Relaxed crystal structures

Tl3PbBi (C2/m), relaxed in r2SCAN+rVV10:
{"group": "C2/m", "cell": {"a": 11.602, "b": 4.72, "c": 11.117, "beta": 91.89}, "sites": [["Tl", "4i", 0.1493, 0, 0.048], ["Tl", "4i", 0.2447, 0, 0.7521], ["Tl", "4i", 0.3469, 0, 0.4446], ["Pb", "4i", 0.0497, 0, 0.3523], ["Bi", "4i", 0.4621, 0, 0.1643]]}

Zr3CBi (Cmcm), relaxed in r2SCAN+rVV10:
{"group": "Cmcm", "cell": {"a": 3.58, "b": 11.935, "c": 9.042}, "sites": [["Zr", "4c", 0, 0.0449, 0.25], ["Zr", "8f", 0, 0.3794, 0.0461], ["C", "4a", 0, 0, 0], ["Bi", "4c", 0, 0.7467, 0.25]]}
